Relaxed surfaces of Ca7V3N9 (P21/m)

Miller indices refer to the conventional cell with roughly a = 6.1 Å, b = 10.0 Å, c = 9.0 Å, beta = 91.5°. A slab's termination, or an adsorbate's site, needn't be the most stable one. Unless it was free, the lattice is the bulk crystal's, which may come from another functional.

A (101) slab (42 Ca, 54 N and 18 V atoms), relaxed in r2SCAN with the first 42 atoms held:
114
Lattice="9.9391 0 0 0 10.9237 0 0 0 30.6145" pbc="T T F"
Ca 2.485 6.237 11.824
N 7.454 8.17 12.455
N 2.485 10.217 13.215
Ca 7.454 1.226 13.846
N 6.011 5.926 14.022
N 8.898 5.926 14.022
V 7.454 6.944 13.992
Ca 0.673 8.252 14.022
Ca 4.296 8.252 14.022
V 7.454 9.313 14.008
Ca 0.831 1.028 14.125
Ca 4.138 1.028 14.125
Ca 0.802 4.502 14.117
Ca 4.167 4.502 14.117
N 5.919 10.281 14.054
N 8.99 10.281 14.054
N 6.039 3.023 14.209
N 8.87 3.023 14.209
N 2.485 6.541 14.3
V 7.454 4.178 14.571
N 2.485 2.784 15.082
N 7.454 8.14 15.533
V 2.485 6.745 16.043
N 7.454 4.383 16.315
N 1.069 7.901 16.406
N 3.9 7.901 16.406
Ca 5.772 6.422 16.498
Ca 9.137 6.422 16.498
Ca 5.801 9.896 16.49
Ca 9.108 9.896 16.49
N 0.949 0.643 16.561
N 4.02 0.643 16.561
V 2.485 1.611 16.607
Ca 5.643 2.672 16.592
Ca 9.266 2.672 16.592
V 2.485 3.979 16.623
N 1.041 4.998 16.592
N 3.928 4.998 16.592
Ca 2.485 9.697 16.769
N 7.454 0.707 17.399
N 2.485 2.754 18.16
Ca 7.454 4.687 18.79
N 7.454 4.72 7.775
Ca 7.454 8.899 8.565
V 7.454 3.44 8.996
Ca 0.5 4.637 8.951
Ca 4.469 4.637 8.951
V 7.454 6.015 8.994
N 5.968 6.981 9.129
N 8.941 6.981 9.129
Ca 0.758 1.077 9.215
Ca 4.212 1.077 9.215
N 6.023 2.463 9.228
N 8.885 2.463 9.228
Ca 0.745 8.534 9.184
Ca 4.225 8.534 9.184
N 2.485 3.118 9.308
N 6.038 10.504 9.382
N 8.87 10.504 9.382
V 7.454 0.733 9.727
N 2.485 10.279 10.123
N 7.454 4.753 10.42
V 2.485 3.321 11.026
N 1.042 4.471 11.371
N 3.927 4.471 11.371
N 7.454 0.942 11.472
Ca 5.774 6.48 11.506
Ca 9.135 6.48 11.506
N 1.048 1.563 11.636
N 3.922 1.563 11.636
Ca 5.756 2.964 11.593
Ca 9.152 2.964 11.593
N 0.948 8.13 11.61
N 4.022 8.13 11.61
V 2.485 9.091 11.644
V 2.485 0.54 11.677
Ca 5.678 10.098 11.669
Ca 9.231 10.098 11.669
Ca 0.708 0.826 18.946
Ca 4.261 0.826 18.946
V 7.454 10.384 18.938
V 7.454 1.832 18.97
N 5.917 2.794 19.005
N 8.991 2.794 19.005
Ca 0.787 7.959 19.022
Ca 4.183 7.959 19.022
N 6.017 9.361 18.979
N 8.891 9.361 18.979
Ca 0.805 4.444 19.109
Ca 4.165 4.444 19.109
N 2.485 9.982 19.143
N 6.012 6.452 19.244
N 8.897 6.452 19.244
V 7.454 7.603 19.589
N 2.485 6.171 20.195
N 7.454 0.644 20.491
V 2.485 10.191 20.887
N 1.069 0.419 21.232
N 3.901 0.419 21.232
N 7.454 7.805 21.307
Ca 5.714 2.39 21.43
Ca 9.194 2.39 21.43
N 1.054 8.461 21.387
N 3.916 8.461 21.387
Ca 5.727 9.847 21.4
Ca 9.181 9.847 21.4
N 0.999 3.943 21.485
N 3.971 3.943 21.485
V 2.485 4.908 21.62
V 2.485 7.484 21.618
Ca 5.47 6.286 21.664
Ca 9.439 6.286 21.664
Ca 2.485 2.024 22.049
N 2.485 6.204 22.839

A (111) slab (42 Ca, 54 N and 18 V atoms), relaxed in r2SCAN with the first 38 atoms held:
114
Lattice="10.9237 0 0 3.4605 11.1011 0 0 0 27.892" pbc="T T F"
N 7.843 4.876 11.937
Ca 4.488 0.932 12.421
Ca 7.962 0.954 12.441
Ca 2.433 6.434 12.517
Ca 9.883 6.464 12.523
Ca 6.132 6.621 12.496
N 6.214 10.147 12.499
Ca 0.789 1.027 12.583
N 11.6 4.528 12.637
N 6.483 2.67 13.192
N 4.104 8.06 13.247
N 2.817 2.494 13.278
N 9.386 2.562 13.347
N 8.458 8.156 13.259
N 11.362 8.098 13.439
V 7.639 4.099 13.498
Ca 13.158 9.527 13.744
V 5.072 9.455 13.889
V 7.44 9.462 13.875
V 1.849 3.848 14.003
V 10.405 3.841 14.017
Ca 4.687 3.776 14.148
V 10.206 9.204 14.394
N 6.483 5.205 14.453
N 8.458 10.741 14.545
N 9.386 5.147 14.633
N 2.817 5.243 14.645
N 4.104 10.809 14.614
N 11.362 10.633 14.7
Ca 2.672 1.175 15.309
N 6.245 8.776 15.255
N 11.63 3.156 15.393
Ca 11.713 6.682 15.396
Ca 7.962 6.84 15.369
Ca 4.488 6.869 15.375
Ca 6.422 1.249 15.451
Ca 9.896 1.271 15.471
N 10.001 8.428 15.955
Ca 11.525 4.84 7.344
N 11.225 7.333 7.683
Ca 7.889 3.176 8.022
Ca 4.483 3.389 8.1
Ca 13.233 8.612 8.143
Ca 9.856 9.277 8.101
N 6.226 1.472 8.219
Ca 5.737 8.758 8.243
N 4.1 7.039 8.429
N 2.443 4.467 8.633
N 7.49 10.331 8.692
N 6.316 4.739 8.851
Ca 2.009 0.848 8.953
N 12.009 10.476 9.006
N 3.964 10.171 9.118
N 10.182 5.101 9.207
V 4.943 0.63 9.346
V 10.941 6.748 9.307
V 7.433 0.72 9.465
V 2.924 5.953 9.452
V 5.304 6.112 9.531
Ca 8.141 6.01 9.759
V 10.24 0.127 9.982
N 3.94 1.937 10.022
N 9.709 7.828 10.028
N 8.257 2.084 10.154
N 12.585 7.125 10.244
N 6.301 7.484 10.206
N 11.293 1.591 10.33
N 6.167 0.021 10.729
Ca 6.19 3.361 10.867
Ca 9.958 3.442 10.948
Ca 2.381 3.461 10.931
N 4.143 5.474 10.914
Ca 7.896 9.155 10.886
Ca 4.277 8.805 11.005
Ca 11.409 9.153 11.057
N 13.43 10.512 11.584
N 4.415 2.791 16.308
Ca 6.435 4.151 16.835
Ca 2.644 4.499 16.887
Ca 7.886 9.862 16.944
Ca 9.949 4.149 17.006
N 2.778 7.83 16.978
Ca 4.54 9.843 16.961
Ca 11.655 9.943 17.025
N 8.217 2.181 17.163
N 3.091 0.611 17.562
N 5.259 6.178 17.648
N 6.127 0.119 17.738
N 11.544 5.82 17.686
N 10.444 0.265 17.87
V 4.144 2.075 17.91
N 8.136 5.476 17.864
Ca 9.704 7.294 18.133
V 6.951 1.482 18.427
V 12.54 7.192 18.361
V 3.997 7.351 18.44
V 9.442 1.573 18.546
V 6.904 6.556 18.585
N 7.663 8.203 18.685
N 2.957 3.132 18.774
Ca 1.452 1.354 18.939
N 5.836 2.827 18.886
N 11.529 8.565 19.041
N 10.355 2.973 19.2
N 4.478 8.836 19.259
N 2.821 6.264 19.463
Ca 12.108 4.545 19.649
N 8.159 0.731 19.673
Ca 4.612 4.691 19.749
Ca 7.989 4.026 19.791
Ca 13.362 9.914 19.792
Ca 9.956 10.127 19.87
N 6.62 5.971 20.209
Ca 6.319 8.464 20.548

A (100) slab (28 Ca, 36 N and 12 V atoms), relaxed in r2SCAN with the first 34 atoms held:
76
Lattice="8.9526 0 0 0 9.9391 0 0 0 28.1686" pbc="T T F"
Ca 1.364 0.673 11.537
Ca 1.364 4.296 11.537
N 5.496 1.041 11.883
N 5.496 3.928 11.883
N 8.232 2.485 11.95
V 0.471 7.454 12.111
V 3.736 2.485 12.39
Ca 4.256 5.772 12.591
Ca 4.256 9.137 12.591
N 8.643 5.919 12.684
N 2.292 7.454 12.735
N 8.643 8.99 12.684
N 2.973 1.069 13.331
N 2.973 3.9 13.331
Ca 6.969 7.454 13.543
Ca 7.289 0.831 13.666
Ca 7.289 4.138 13.666
Ca 1.356 5.801 14.502
Ca 1.356 9.108 14.502
Ca 1.676 2.485 14.625
N 5.672 6.039 14.838
N 5.672 8.87 14.838
N 6.353 2.485 15.434
N 0.002 0.949 15.484
N 0.002 4.02 15.484
Ca 4.389 0.802 15.578
Ca 4.389 4.167 15.578
V 4.909 7.454 15.779
V 8.173 2.485 16.057
N 0.413 7.454 16.218
N 3.149 6.011 16.286
N 3.149 8.898 16.286
Ca 7.281 5.643 16.631
Ca 7.281 9.266 16.631
Ca 6.705 7.454 7.408
Ca 1.271 5.752 8.573
Ca 1.271 9.156 8.573
N 5.791 6.097 8.923
N 5.791 8.812 8.923
N 0.193 0.929 9.52
N 0.193 4.04 9.52
Ca 4.591 0.764 9.619
N 6.517 2.485 9.626
Ca 4.591 4.205 9.619
V 8.403 2.485 9.845
V 5.039 7.454 9.809
N 3.172 5.963 10.185
N 0.564 7.454 10.197
N 3.172 8.945 10.185
Ca 7.409 5.585 10.533
Ca 7.409 9.323 10.533
N 3.018 2.485 10.845
V 2.42 7.454 10.774
V 6.403 2.485 11.413
N 5.787 7.454 11.42
N 2.858 2.485 16.749
V 2.242 7.454 16.756
N 5.627 7.454 17.324
V 6.225 2.485 17.395
Ca 1.236 0.616 17.635
Ca 1.236 4.354 17.635
N 5.473 0.994 17.984
N 8.081 2.485 17.971
N 5.473 3.976 17.984
V 0.242 7.454 18.324
V 3.606 2.485 18.36
Ca 4.054 5.734 18.55
N 2.128 7.454 18.542
Ca 4.054 9.175 18.55
N 8.452 5.899 18.649
N 8.452 9.01 18.649
N 2.854 1.127 19.245
N 2.854 3.842 19.245
Ca 7.374 0.783 19.596
Ca 7.374 4.187 19.596
Ca 1.94 2.485 20.761
